Relaxed surfaces of Be5ZnN4 (Pmmn)

Miller indices refer to the conventional cell with roughly a = 5.8 Å, b = 6.0 Å, c = 4.2 Å. A slab's termination, or an adsorbate's site, needn't be the most stable one. Unless it was free, the lattice is the bulk crystal's, which may come from another functional.

A (110) slab (30 Be, 24 N and 6 Zn atoms), relaxed in r2SCAN with the first 22 atoms held:
60
Lattice="4.2724 0 0 0 8.6011 0 0 0 26.7367" pbc="T T F"
Zn 3.227 1.055 11.236
Zn 1.045 5.356 11.236
Be 0.964 2.887 11.529
Be 3.309 7.188 11.529
N 2.07 2.055 12.371
N 4.17 4.071 12.366
N 2.203 6.355 12.371
N 0.102 8.371 12.366
Be 0.964 1.113 13.09
Be 3.309 5.414 13.09
Be 3.016 2.932 13.368
Be 1.257 7.232 13.368
Be 3.309 0.45 13.647
Be 0.964 4.751 13.647
N 4.17 1.793 14.37
N 2.07 3.809 14.365
N 0.102 6.094 14.37
N 2.203 8.11 14.365
Be 0.964 2.976 15.208
Be 3.309 7.277 15.208
Zn 1.045 0.508 15.501
Zn 3.227 4.808 15.501
Zn 3.441 5.503 7.109
Be 3.282 1.049 7.975
N 2.203 2.091 8.324
N 0.084 4.353 8.32
N 2.281 6.4 8.316
N 0.073 8.597 8.306
Be 1.372 5.166 8.814
Be 1.118 7.502 8.913
Be 3.299 3.127 8.988
Be 1.207 0.98 9.125
Be 1.177 3.123 9.057
Be 3.253 7.66 9.154
Be 3.37 5.442 9.411
N 2.244 4.26 10.014
N 2.088 8.408 10.118
N 0.076 2.451 10.218
N 4.256 6.645 10.22
Be 3.301 3.52 11.058
Be 1.003 7.776 11.092
Be 3.269 2.388 15.644
Be 0.971 6.644 15.678
N 0.016 3.519 16.517
N 4.196 7.714 16.519
N 2.185 1.756 16.618
N 2.029 5.904 16.723
Be 0.903 4.723 17.326
Be 3.066 0.583 17.611
Be 1.019 2.505 17.583
Be 0.974 7.038 17.749
Be 3.095 7.041 17.68
Be 3.154 2.662 17.824
Be 2.9 4.998 17.923
N 4.2 1.568 18.431
N 1.991 3.764 18.421
N 4.189 5.811 18.417
N 2.069 8.074 18.413
Be 0.99 0.514 18.762
Zn 0.832 4.662 19.627

A (110) slab (30 Be, 24 N and 6 Zn atoms), relaxed in r2SCAN with the first 24 atoms held:
60
Lattice="4.2724 0 0 0 8.6011 0 0 0 26.4434" pbc="T T F"
Be 3.309 3.524 10.942
Be 0.964 7.824 10.942
Zn 3.227 1.055 11.236
Zn 1.045 5.356 11.236
Be 0.964 2.887 11.529
Be 3.309 7.188 11.529
N 2.07 2.055 12.371
N 4.17 4.071 12.366
N 2.203 6.355 12.371
N 0.102 8.371 12.366
Be 0.964 1.113 13.09
Be 3.309 5.414 13.09
Be 3.016 2.932 13.368
Be 1.257 7.232 13.368
Be 3.309 0.45 13.647
Be 0.964 4.751 13.647
N 4.17 1.793 14.37
N 2.07 3.809 14.365
N 0.102 6.094 14.37
N 2.203 8.11 14.365
Be 0.964 2.976 15.208
Be 3.309 7.277 15.208
Zn 1.045 0.508 15.501
Zn 3.227 4.808 15.501
Zn 0.931 1.196 6.793
Zn 3.341 5.496 6.793
N 0 0.11 8.276
N 2.023 2.135 8.26
N 0 4.41 8.276
N 2.25 6.436 8.26
Be 2.989 0.958 8.729
Be 1.283 5.258 8.729
Be 3.162 3.264 8.801
Be 1.111 7.565 8.801
Be 1.047 3.253 9.03
Be 3.226 7.553 9.03
Be 0.955 1.157 9.278
Be 3.318 5.458 9.278
N 2.197 4.26 9.932
N 2.076 8.56 9.932
N 0.028 2.396 10.138
N 4.244 6.697 10.138
Be 3.323 2.38 15.669
Be 0.949 6.681 15.669
N 0.082 3.476 16.495
N 4.19 7.777 16.495
N 2.256 1.676 16.595
N 2.016 5.976 16.595
Be 3.233 0.437 17.502
Be 1.04 4.738 17.502
Be 1.157 2.538 17.588
Be 3.115 6.839 17.588
Be 3.272 2.638 17.744
Be 1.001 6.939 17.744
N 2.127 3.715 18.347
N 2.146 8.015 18.347
N 0.031 1.513 18.377
N 4.241 5.814 18.377
Be 1.111 0.493 18.737
Be 3.161 4.793 18.737
